Relaxed point defects in ReTe2 (P-1)

Each is one defect in a periodic cell, named by the atoms that it adds and removes. Nearby atoms may have rearranged, and its site needn't be the most stable one. Unless it was free, the lattice is the bulk crystal's, which may come from another functional.

Mo in place of one Te atom (MoRe16Te31, atomic moments summing to 1.6 μB), loosely relaxed in r2SCAN+rVV10:
48
Lattice="1.7903 -7.8816 -7.273 -8.8251 -1.6169 -7.0138 8.7446 4.6643 -7.0186" pbc="T T T"
Te 0.955 -5.94 -16.359
Te -2.713 -5.62 -16.066
Te 0.74 0.629 -15.93
Te -0.82 -2.786 -15.711
Te 2.567 -2.576 -15.526
Mo 6.339 -2.938 -15.35
Re -0.624 -5.251 -14.351
Re -5.957 -7.618 -14.267
Re -2.917 -7.469 -14.252
Re 2.387 -5.089 -14.296
Re 4.678 -1.362 -14.155
Re 2.82 1.02 -14.23
Re -2.419 -1.369 -14.108
Re 0.586 -1.188 -14.085
Te 4.479 -3.855 -12.964
Te -2.571 -3.882 -12.904
Te 0.879 2.419 -12.79
Te 0.777 -3.648 -12.73
Te 7.845 -3.64 -12.719
Te -0.844 -7.077 -12.516
Te 2.652 -0.78 -12.37
Te -4.469 -6.792 -12.231
Te -0.971 -0.512 -12.061
Te 6.018 -0.437 -12.041
Te 2.693 -4.324 -9.292
Te -4.317 -4.402 -9.2
Te 6.125 1.974 -9.12
Te -0.949 -4.058 -8.942
Te 2.587 2.338 -8.813
Te 0.663 -7.264 -8.628
Te -6.13 -1.186 -8.582
Te 0.948 -1.161 -8.622
Te -2.743 -0.982 -8.388
Te 4.302 -0.957 -8.435
Re 1.17 -3.608 -7.261
Re 4.152 -3.481 -7.241
Re -1.195 -5.825 -7.055
Re -2.905 -3.488 -7.145
Re 7.61 2.787 -7.087
Re -0.659 0.271 -7.041
Re 2.363 0.435 -6.999
Re 4.651 2.618 -7.017
Te -0.802 -2.24 -5.818
Te -4.521 -2.029 -5.602
Te 2.568 -2.022 -5.645
Te 0.977 -5.418 -5.412
Te 4.443 0.722 -5.248
Te 0.785 1.113 -4.985

Mo in place of one Te atom (MoRe16Te31, charge +2), relaxed in r2SCAN+rVV10:
48
Lattice="1.7903 -7.8816 -7.273 -8.8251 -1.6169 -7.0138 8.7446 4.6643 -7.0186" pbc="T T T"
Te 0.963 -5.934 -16.39
Te -2.711 -5.637 -16.092
Te 0.713 0.637 -15.923
Te -0.826 -2.778 -15.714
Te 2.552 -2.576 -15.491
Mo 6.389 -2.883 -15.156
Re -0.62 -5.257 -14.379
Re -2.928 -7.471 -14.27
Re 2.389 -5.098 -14.307
Re 4.687 -1.358 -14.151
Re 2.818 1.007 -14.248
Re -2.423 -1.367 -14.11
Re 0.58 -1.184 -14.075
Te 4.455 -3.869 -12.994
Te -2.571 -3.895 -12.931
Te 0.889 2.421 -12.789
Te 0.768 -3.66 -12.738
Te 7.858 -3.654 -12.7
Te -0.84 -7.083 -12.549
Te 2.64 -0.757 -12.356
Te -4.477 -6.781 -12.256
Te -0.978 -0.545 -12.04
Te 5.998 -0.424 -12.009
Te 2.693 -4.325 -9.32
Te -4.303 -4.401 -9.205
Te 6.108 2.01 -9.097
Te -0.95 -4.067 -8.948
Te 2.619 2.356 -8.802
Te 0.657 -7.278 -8.604
Te -6.142 -1.189 -8.592
Te 0.962 -1.158 -8.643
Te -2.751 -0.984 -8.404
Te 4.311 -0.959 -8.44
Re 2.856 -6.001 -7.269
Re 1.16 -3.612 -7.292
Re 4.152 -3.486 -7.27
Re -2.893 -3.492 -7.142
Re -0.657 0.267 -7.074
Re 7.603 2.776 -7.052
Re -1.17 -5.771 -7.007
Re 2.366 0.428 -7.023
Re 4.647 2.599 -6.963
Te -0.803 -2.231 -5.846
Te 2.568 -2.039 -5.666
Te -4.528 -2.032 -5.623
Te 1.017 -5.361 -5.379
Te 4.432 0.677 -5.245
Te 0.784 1.089 -5.005

Mo in place of one Te atom (MoRe16Te31, charge -2), loosely relaxed in r2SCAN+rVV10:
48
Lattice="1.7903 -7.8816 -7.273 -8.8251 -1.6169 -7.0138 8.7446 4.6643 -7.0186" pbc="T T T"
Te 0.96 -5.945 -16.369
Te -2.722 -5.612 -16.074
Te 0.738 0.624 -15.961
Te -0.834 -2.783 -15.725
Te 2.567 -2.59 -15.534
Mo 6.407 -3.045 -15.401
Re -0.635 -5.253 -14.36
Re -5.959 -7.615 -14.269
Re -2.921 -7.475 -14.26
Re 2.368 -5.09 -14.296
Re 2.821 1.009 -14.258
Re 4.701 -1.407 -14.196
Re -2.423 -1.371 -14.115
Re 0.58 -1.188 -14.103
Te -2.577 -3.873 -12.907
Te 4.465 -3.857 -12.93
Te 0.875 2.411 -12.82
Te 0.762 -3.644 -12.742
Te 7.878 -3.625 -12.681
Te -0.852 -7.08 -12.515
Te 2.665 -0.81 -12.399
Te -4.476 -6.797 -12.229
Te -0.978 -0.496 -12.079
Te 6.009 -0.468 -12.066
Te 2.687 -4.326 -9.298
Te -4.301 -4.431 -9.231
Te 6.113 1.998 -9.158
Te -0.934 -4.068 -8.955
Te 2.564 2.38 -8.836
Te 0.621 -7.276 -8.701
Te -6.138 -1.191 -8.592
Te 0.939 -1.159 -8.646
Te -2.742 -0.991 -8.398
Te 4.288 -0.945 -8.427
Re 1.2 -3.582 -7.259
Re -2.907 -3.508 -7.169
Re 4.145 -3.48 -7.24
Re -1.234 -5.89 -7.09
Re 7.601 2.792 -7.113
Re -0.661 0.269 -7.049
Re 2.338 0.437 -6.995
Re 4.674 2.684 -7.011
Te -0.803 -2.25 -5.835
Te -4.523 -2.045 -5.622
Te 2.578 -2.001 -5.642
Te 0.967 -5.426 -5.427
Te 4.429 0.759 -5.233
Te 0.775 1.117 -4.982

Mo in place of one Te atom (MoRe16Te31, charge -1, atomic moments summing to 2.4 μB), loosely relaxed in r2SCAN+rVV10:
48
Lattice="1.7903 -7.8816 -7.273 -8.8251 -1.6169 -7.0138 8.7446 4.6643 -7.0186" pbc="T T T"
Te 0.952 -5.935 -16.358
Te -2.709 -5.62 -16.058
Te 0.74 0.636 -15.919
Te -0.809 -2.783 -15.704
Te 2.577 -2.57 -15.511
Mo 6.257 -3.011 -15.446
Re -5.939 -7.615 -14.264
Re -0.619 -5.249 -14.343
Re 2.382 -5.086 -14.294
Re -2.914 -7.465 -14.239
Re 2.819 1.029 -14.217
Re -2.413 -1.375 -14.099
Re 4.678 -1.348 -14.136
Re 0.588 -1.186 -14.073
Te 4.481 -3.854 -12.958
Te -2.568 -3.884 -12.898
Te 7.813 -3.636 -12.752
Te 0.874 2.426 -12.782
Te 0.784 -3.644 -12.724
Te -0.835 -7.079 -12.509
Te 2.666 -0.787 -12.363
Te -4.469 -6.784 -12.214
Te -0.973 -0.502 -12.054
Te 6.041 -0.433 -12.052
Te 2.698 -4.333 -9.293
Te -4.32 -4.403 -9.195
Te 6.148 1.962 -9.124
Te -0.95 -4.059 -8.952
Te 2.582 2.365 -8.817
Te 0.667 -7.249 -8.604
Te -6.127 -1.187 -8.571
Te 0.953 -1.157 -8.63
Te -2.745 -0.976 -8.385
Te 4.308 -0.956 -8.435
Re 1.176 -3.605 -7.266
Re 4.156 -3.48 -7.237
Re -1.213 -5.842 -7.091
Re -2.903 -3.481 -7.146
Re 7.609 2.79 -7.082
Re -0.656 0.271 -7.044
Re 2.365 0.435 -7.003
Re 4.648 2.596 -7.032
Te -0.796 -2.239 -5.822
Te -4.515 -2.028 -5.59
Te 2.567 -2.019 -5.648
Te 0.947 -5.429 -5.434
Te 4.441 0.718 -5.237
Te 0.79 1.114 -4.988

Mo in place of one Te atom (MoRe16Te31, charge +1, atomic moments summing to 0.8 μB), relaxed in r2SCAN+rVV10:
48
Lattice="1.7903 -7.8816 -7.273 -8.8251 -1.6169 -7.0138 8.7446 4.6643 -7.0186" pbc="T T T"
Te 0.959 -5.944 -16.368
Te -2.714 -5.618 -16.067
Te 0.732 0.637 -15.93
Te -0.822 -2.786 -15.713
Te 2.56 -2.574 -15.534
Mo 6.329 -2.893 -15.249
Re -0.618 -5.253 -14.358
Re -5.967 -7.618 -14.27
Re -2.925 -7.467 -14.256
Re 2.394 -5.092 -14.305
Re 4.681 -1.349 -14.164
Re 2.821 1.022 -14.238
Re -2.419 -1.374 -14.105
Re 0.587 -1.186 -14.086
Te 4.471 -3.86 -12.991
Te -2.567 -3.89 -12.908
Te 0.881 2.421 -12.787
Te 0.781 -3.651 -12.735
Te 7.852 -3.658 -12.721
Te -0.842 -7.079 -12.526
Te 2.647 -0.767 -12.371
Te -4.473 -6.791 -12.235
Te -0.969 -0.526 -12.055
Te 6.013 -0.426 -12.035
Te 2.693 -4.319 -9.298
Te -4.32 -4.388 -9.209
Te 6.118 1.972 -9.109
Te -0.944 -4.06 -8.944
Te 2.604 2.317 -8.811
Te 0.666 -7.275 -8.634
Te -6.139 -1.181 -8.586
Te 0.958 -1.161 -8.623
Te -2.747 -0.975 -8.39
Te 4.307 -0.963 -8.439
Re 1.161 -3.613 -7.268
Re 4.15 -3.482 -7.245
Re -2.897 -3.48 -7.147
Re 7.61 2.781 -7.078
Re -1.195 -5.81 -7.05
Re -0.656 0.266 -7.049
Re 2.368 0.428 -7.001
Re 4.649 2.601 -7
Te -0.802 -2.238 -5.818
Te -4.524 -2.024 -5.609
Te 2.566 -2.03 -5.646
Te 0.987 -5.398 -5.395
Te 4.441 0.701 -5.244
Te 0.786 1.108 -4.991

Mo in place of one Te atom (MoRe16Te31, charge +2), loosely relaxed in HSE06:
48
Lattice="1.7903 -7.8816 -7.273 -8.8251 -1.6169 -7.0138 8.7446 4.6643 -7.0186" pbc="T T T"
Te 0.958 -5.937 -16.351
Te -2.711 -5.631 -16.065
Te 0.707 0.652 -15.892
Te -0.826 -2.79 -15.683
Te 2.545 -2.572 -15.468
Mo 6.393 -2.877 -15.125
Re -0.623 -5.256 -14.366
Re -2.921 -7.471 -14.278
Re 2.387 -5.092 -14.307
Re 2.816 1.014 -14.243
Re -2.425 -1.377 -14.108
Re 4.682 -1.361 -14.149
Re 0.579 -1.181 -14.089
Te 4.457 -3.87 -13.03
Te -2.57 -3.898 -12.949
Te 0.763 -3.646 -12.77
Te 0.891 2.424 -12.814
Te 7.851 -3.651 -12.733
Te -0.834 -7.087 -12.573
Te 2.64 -0.757 -12.39
Te -4.479 -6.784 -12.296
Te -0.978 -0.549 -12.078
Te 5.986 -0.406 -12.043
Te 2.703 -4.321 -9.287
Te -4.303 -4.398 -9.167
Te 6.115 1.988 -9.06
Te -0.955 -4.053 -8.91
Te 2.611 2.351 -8.773
Te 0.651 -7.282 -8.579
Te -6.13 -1.193 -8.566
Te 0.965 -1.17 -8.606
Te -2.749 -0.985 -8.381
Te 4.31 -0.963 -8.414
Re 2.86 -6.008 -7.279
Re 1.162 -3.62 -7.286
Re 4.158 -3.484 -7.272
Re -2.896 -3.485 -7.136
Re -0.659 0.263 -7.071
Re -1.17 -5.765 -7.006
Re 2.368 0.428 -7.028
Re 4.646 2.596 -6.958
Re 7.601 2.778 -7.05
Te -0.792 -2.235 -5.869
Te -4.535 -2.021 -5.651
Te 2.568 -2.036 -5.7
Te 1.026 -5.373 -5.41
Te 4.436 0.667 -5.28
Te 0.783 1.094 -5.04

Mo in place of one Te atom (MoRe16Te31, charge +1, atomic moments summing to 0.8 μB), loosely relaxed in HSE06:
48
Lattice="1.7903 -7.8816 -7.273 -8.8251 -1.6169 -7.0138 8.7446 4.6643 -7.0186" pbc="T T T"
Te 0.954 -5.951 -16.331
Te -2.715 -5.619 -16.042
Te 0.729 0.649 -15.902
Te -0.818 -2.798 -15.68
Te 2.559 -2.567 -15.508
Mo 6.328 -2.897 -15.215
Re -5.968 -7.625 -14.276
Re -2.922 -7.466 -14.261
Re -0.622 -5.257 -14.348
Re 2.393 -5.085 -14.308
Re 4.679 -1.343 -14.157
Re 2.817 1.03 -14.229
Re -2.417 -1.387 -14.101
Re 0.588 -1.181 -14.096
Te 4.476 -3.862 -13.025
Te -2.569 -3.897 -12.93
Te 7.844 -3.657 -12.762
Te 0.775 -3.639 -12.771
Te 0.879 2.421 -12.812
Te -0.836 -7.085 -12.551
Te 2.65 -0.769 -12.4
Te -4.481 -6.787 -12.275
Te -0.969 -0.523 -12.09
Te 6.009 -0.404 -12.069
Te 2.699 -4.321 -9.265
Te -4.319 -4.378 -9.169
Te 6.131 1.943 -9.075
Te -0.948 -4.045 -8.908
Te 2.596 2.31 -8.784
Te 0.665 -7.278 -8.611
Te -6.131 -1.185 -8.557
Te 0.96 -1.168 -8.589
Te -2.749 -0.971 -8.365
Te 4.306 -0.965 -8.413
Re 1.161 -3.618 -7.262
Re 4.153 -3.48 -7.25
Re -1.194 -5.802 -7.053
Re -2.899 -3.466 -7.141
Re 7.609 2.782 -7.082
Re -0.657 0.262 -7.045
Re 2.37 0.426 -7.005
Re 4.648 2.587 -7.001
Te -0.793 -2.239 -5.841
Te 2.566 -2.026 -5.679
Te -4.529 -2.013 -5.634
Te 0.991 -5.405 -5.424
Te 4.448 0.689 -5.274
Te 0.787 1.116 -5.025

Mo in place of one Te atom (MoRe16Te31, atomic moments summing to 1.6 μB), relaxed in HSE06:
48
Lattice="1.7903 -7.8816 -7.273 -8.8251 -1.6169 -7.0138 8.7446 4.6643 -7.0186" pbc="T T T"
Te 0.953 -5.951 -16.327
Te -2.717 -5.617 -16.037
Te 0.737 0.639 -15.896
Te -0.816 -2.795 -15.68
Te 2.566 -2.565 -15.501
Mo 6.341 -2.934 -15.347
Re -5.959 -7.624 -14.268
Re -2.92 -7.462 -14.251
Re -0.623 -5.253 -14.349
Re 2.386 -5.081 -14.303
Re 2.819 1.025 -14.223
Re -2.416 -1.38 -14.104
Re 4.674 -1.349 -14.15
Re 0.585 -1.185 -14.088
Te 4.488 -3.855 -13.011
Te -2.571 -3.891 -12.93
Te 0.776 -3.639 -12.766
Te 7.83 -3.647 -12.753
Te 0.877 2.417 -12.812
Te -0.837 -7.079 -12.547
Te 2.66 -0.786 -12.401
Te -4.483 -6.782 -12.266
Te -0.974 -0.505 -12.092
Te 6.015 -0.418 -12.074
Te 2.696 -4.328 -9.261
Te -4.316 -4.395 -9.163
Te 6.143 1.944 -9.089
Te -0.958 -4.057 -8.907
Te 2.58 2.322 -8.786
Te 0.665 -7.27 -8.592
Te 0.953 -1.171 -8.586
Te -6.126 -1.189 -8.549
Te -2.748 -0.974 -8.358
Te 4.303 -0.958 -8.41
Re 1.169 -3.613 -7.256
Re 4.15 -3.477 -7.244
Re -2.905 -3.473 -7.139
Re 7.609 2.788 -7.087
Re -1.191 -5.82 -7.049
Re -0.657 0.266 -7.038
Re 2.366 0.434 -6.999
Re 4.651 2.598 -7.03
Te -0.794 -2.242 -5.84
Te 2.566 -2.019 -5.675
Te -4.526 -2.014 -5.626
Te 0.975 -5.426 -5.435
Te 4.451 0.717 -5.279
Te 0.785 1.128 -5.019

Mo in place of one Te atom (MoRe16Te31, charge -1, atomic moments summing to 2.4 μB), relaxed in HSE06:
48
Lattice="1.7903 -7.8816 -7.273 -8.8251 -1.6169 -7.0138 8.7446 4.6643 -7.0186" pbc="T T T"
Te 0.949 -5.944 -16.322
Te -2.712 -5.617 -16.027
Te 0.741 0.644 -15.881
Te -0.807 -2.791 -15.671
Mo 6.23 -3.017 -15.475
Te 2.574 -2.564 -15.481
Re -5.939 -7.623 -14.262
Re -0.621 -5.249 -14.338
Re 2.38 -5.081 -14.296
Re -2.912 -7.457 -14.235
Re 2.823 1.033 -14.209
Re -2.412 -1.38 -14.096
Re 4.67 -1.339 -14.128
Re 0.588 -1.184 -14.073
Te 4.488 -3.859 -12.994
Te -2.57 -3.887 -12.922
Te 0.78 -3.636 -12.756
Te 7.79 -3.629 -12.805
Te 0.878 2.421 -12.803
Te -0.828 -7.08 -12.538
Te 2.673 -0.789 -12.39
Te -4.481 -6.773 -12.249
Te -0.976 -0.492 -12.085
Te 6.046 -0.423 -12.091
Te 2.702 -4.338 -9.257
Te -4.317 -4.405 -9.157
Te 6.17 1.944 -9.092
Te -0.96 -4.058 -8.926
Te 2.568 2.342 -8.788
Te 0.69 -7.24 -8.561
Te 0.953 -1.171 -8.592
Te -6.117 -1.189 -8.537
Te -2.749 -0.969 -8.357
Te 4.307 -0.956 -8.409
Re 1.171 -3.612 -7.262
Re 4.155 -3.476 -7.239
Re -1.195 -5.831 -7.092
Re -2.902 -3.469 -7.144
Re 7.612 2.795 -7.081
Re -0.656 0.267 -7.038
Re 2.364 0.433 -7.002
Re 4.642 2.576 -7.048
Te -0.791 -2.244 -5.845
Te 2.562 -2.019 -5.679
Te -4.512 -2.015 -5.614
Te 0.949 -5.438 -5.458
Te 4.447 0.718 -5.271
Te 0.789 1.126 -5.018

Mo in place of one Te atom (MoRe16Te31, charge -2), loosely relaxed in HSE06:
48
Lattice="1.7903 -7.8816 -7.273 -8.8251 -1.6169 -7.0138 8.7446 4.6643 -7.0186" pbc="T T T"
Te 0.954 -5.955 -16.332
Te -2.729 -5.601 -16.048
Te 0.738 0.636 -15.927
Te -0.831 -2.789 -15.696
Te 2.564 -2.586 -15.502
Mo 6.399 -3.051 -15.39
Re -0.642 -5.256 -14.353
Re -5.958 -7.623 -14.28
Re -2.918 -7.471 -14.272
Re 2.36 -5.087 -14.299
Re 4.703 -1.411 -14.181
Re 2.821 1.009 -14.245
Re -2.422 -1.375 -14.113
Re 0.581 -1.183 -14.109
Te 4.462 -3.865 -12.962
Te -2.58 -3.873 -12.932
Te 0.756 -3.633 -12.778
Te 0.877 2.413 -12.84
Te 7.876 -3.622 -12.712
Te -0.847 -7.092 -12.546
Te 2.671 -0.823 -12.428
Te -4.486 -6.791 -12.276
Te -0.981 -0.487 -12.112
Te 6.008 -0.46 -12.095
Te 2.692 -4.319 -9.266
Te -4.294 -4.439 -9.185
Te 6.129 1.986 -9.119
Te -0.939 -4.077 -8.92
Te 2.558 2.391 -8.803
Te 0.63 -7.279 -8.666
Te -6.128 -1.201 -8.564
Te 0.939 -1.165 -8.616
Te -2.745 -0.994 -8.376
Te 4.288 -0.941 -8.407
Re 1.203 -3.579 -7.253
Re -2.902 -3.502 -7.163
Re 4.146 -3.472 -7.245
Re -1.235 -5.897 -7.092
Re 7.607 2.795 -7.113
Re -0.668 0.261 -7.047
Re 2.334 0.435 -7.003
Re 4.681 2.694 -7.014
Te -0.797 -2.252 -5.854
Te 2.577 -1.991 -5.67
Te -4.524 -2.036 -5.648
Te 0.966 -5.437 -5.464
Te 4.43 0.762 -5.27
Te 0.77 1.118 -5.018
